Relaxed surfaces of Li6Pd5As (P2/m)

Miller indices refer to the conventional cell with roughly a = 4.7 Å, b = 5.5 Å, c = 6.6 Å, beta = 90.7°. A slab's termination, or an adsorbate's site, needn't be the most stable one. Unless it was free, the lattice is the bulk crystal's, which may come from another functional.

A (001) slab (2 As, 12 Li and 10 Pd atoms), relaxed in r2SCAN with the first 8 atoms held:
24
Lattice="4.6476 0 0 0 5.3616 0 0 0 25.2885" pbc="T T F"
Pd 3.87 0 11.529
Li 1.511 1.357 11.513
Li 1.511 4.005 11.513
Pd 3.815 2.681 11.559
Pd 2.326 0 13.73
Li 0.003 1.355 13.73
As 2.326 2.681 13.73
Li 0.003 4.007 13.73
Li 0.048 1.391 7.034
Li 0.048 3.97 7.034
Pd 2.404 0 7.228
As 2.308 2.681 7.204
Pd 0.764 0 9.333
Pd 0.848 2.681 9.31
Li 3.16 1.354 9.352
Li 3.16 4.007 9.352
Pd 0.92 2.681 15.839
Li 3.158 1.33 15.932
Li 3.158 4.031 15.932
Pd 0.802 0 15.957
Pd 3.918 2.681 17.953
Pd 3.804 0 18.083
Li 1.514 1.34 18.154
Li 1.514 4.022 18.154

A (121) slab (5 As, 30 Li and 25 Pd atoms), relaxed in r2SCAN:
60
Lattice="8.0622 0 0 2.7069 9.2988 0 0 0 23.1195" pbc="T T F"
Li 2.704 0.832 7.015
Li 8.073 5.394 7.041
Li 5.391 0.785 7.073
Li 8.078 0.862 7.102
Li 2.752 5.382 7.128
Pd 1.405 3.102 7.183
Pd 6.667 3.138 7.21
Li 5.372 5.482 7.176
Pd 6.741 7.805 7.233
As 4.069 3.008 7.313
Pd 4.064 7.837 7.252
Pd 9.444 7.64 7.471
Pd 1.358 1.543 9.343
Pd 6.737 1.534 9.344
Li 8.078 3.835 9.282
Pd 6.807 6.185 9.337
Li 5.409 8.516 9.336
Pd 4.048 1.547 9.396
Li 2.699 3.872 9.35
Li 5.404 3.921 9.386
As 9.431 6.142 9.443
Pd 3.997 6.24 9.392
Li 2.739 8.59 9.43
Li 8.07 8.554 9.401
Li 2.71 2.327 11.548
Li 8.082 2.292 11.505
Pd 6.739 4.661 11.548
Li 5.404 6.975 11.535
Pd 4.116 9.296 11.546
As 4.046 0.018 11.56
Pd 6.683 0.039 11.573
Li 5.395 2.36 11.585
Pd 1.368 4.668 11.56
Pd 4.06 4.675 11.572
Li 2.716 7.043 11.614
Li 8.088 7.008 11.572
Li 8.059 0.746 13.689
Li 2.728 0.781 13.718
Pd 6.801 3.096 13.728
As 1.367 3.193 13.677
Li 5.395 5.415 13.733
Pd 6.75 7.788 13.724
Li 5.389 0.82 13.783
Pd 3.992 3.15 13.783
Li 2.721 5.5 13.838
Li 8.099 5.464 13.769
Pd 4.061 7.802 13.776
Pd 9.441 7.792 13.777
Pd 1.354 1.695 15.648
As 6.729 6.327 15.807
Pd 4.057 1.531 15.887
Pd 6.734 1.499 15.867
Li 5.427 3.854 15.944
Pd 4.131 6.198 15.91
Pd 9.394 6.234 15.937
Li 8.046 3.954 15.991
Li 2.721 8.473 16.017
Li 5.407 8.55 16.047
Li 2.726 3.941 16.079
Li 8.095 8.504 16.104

A (12-2) slab (6 As, 36 Li and 30 Pd atoms), relaxed in r2SCAN:
72
Lattice="8.4953 0 0 -3.3809 10.1841 0 0 0 23.8482" pbc="T T F"
Li 2.532 3.117 6.753
Li -2.509 9.459 6.831
Li 4.412 6.41 6.936
Li 5.913 1.305 6.989
Li -0.86 4.566 6.96
Li 0.794 8.158 6.957
Pd 1.91 5.576 7.219
Pd 3.348 8.904 7.205
Pd 4.875 3.888 7.326
Pd 3.07 0.682 7.412
Pd 0.359 1.817 7.447
As -1.572 7.083 7.369
Pd 6.819 2.899 8.905
Li 7.61 0.279 9.023
Li 0.927 3.809 9
Li 2.579 7.303 9.031
Pd 5.148 7.977 9.004
Pd 1.637 9.834 9.007
Li 4.203 2.238 9.082
Li 5.94 5.425 9.06
Pd 0.063 6.322 9.065
Li -0.858 8.9 9.056
Pd 3.337 4.791 9.282
As 1.726 1.201 9.354
Li 5.966 1.292 10.919
Pd -0.052 2.078 10.913
Pd 5.187 3.802 10.95
Li -0.808 4.604 10.943
Li 2.5 2.996 11.041
As 1.675 5.558 11.007
Li 4.28 6.476 10.974
Pd -1.681 7.186 10.953
Li 0.85 8.042 10.956
Pd 3.348 8.96 10.968
Li -2.624 9.657 11.016
Pd 3.395 0.38 11.068
Li 4.271 2.09 12.807
Pd 3.375 4.706 12.78
Li 6.013 5.613 12.833
As 1.715 9.713 12.842
Li 7.578 0.482 12.906
Pd 1.583 1.284 12.899
Pd 6.823 3.008 12.935
Li 0.805 3.794 12.929
Pd 0.042 6.311 12.88
Li 2.539 7.228 12.892
Pd 5.07 8.084 12.895
Li -0.89 8.794 12.875
As 5.045 3.885 14.494
Pd 3.434 0.295 14.567
Li 5.844 1.277 14.848
Li 2.568 2.848 14.766
Li -0.839 4.807 14.825
Pd 1.753 5.436 14.842
Li 4.247 6.371 14.792
Pd -1.758 7.294 14.844
Li 0.81 7.968 14.817
Pd 3.326 8.948 14.783
Li -2.55 9.845 14.788
Pd -0.048 2.187 14.944
Pd 6.411 3.27 16.401
Pd 3.701 4.404 16.436
Pd 1.896 1.199 16.523
As 4.962 8.187 16.479
Pd 0.041 6.366 16.644
Pd 1.48 9.694 16.629
Li 7.631 0.52 16.888
Li 0.858 3.781 16.86
Li 2.596 7.112 16.892
Li -1.023 8.861 16.912
Li 5.899 5.811 17.017
Li 4.238 1.969 17.096
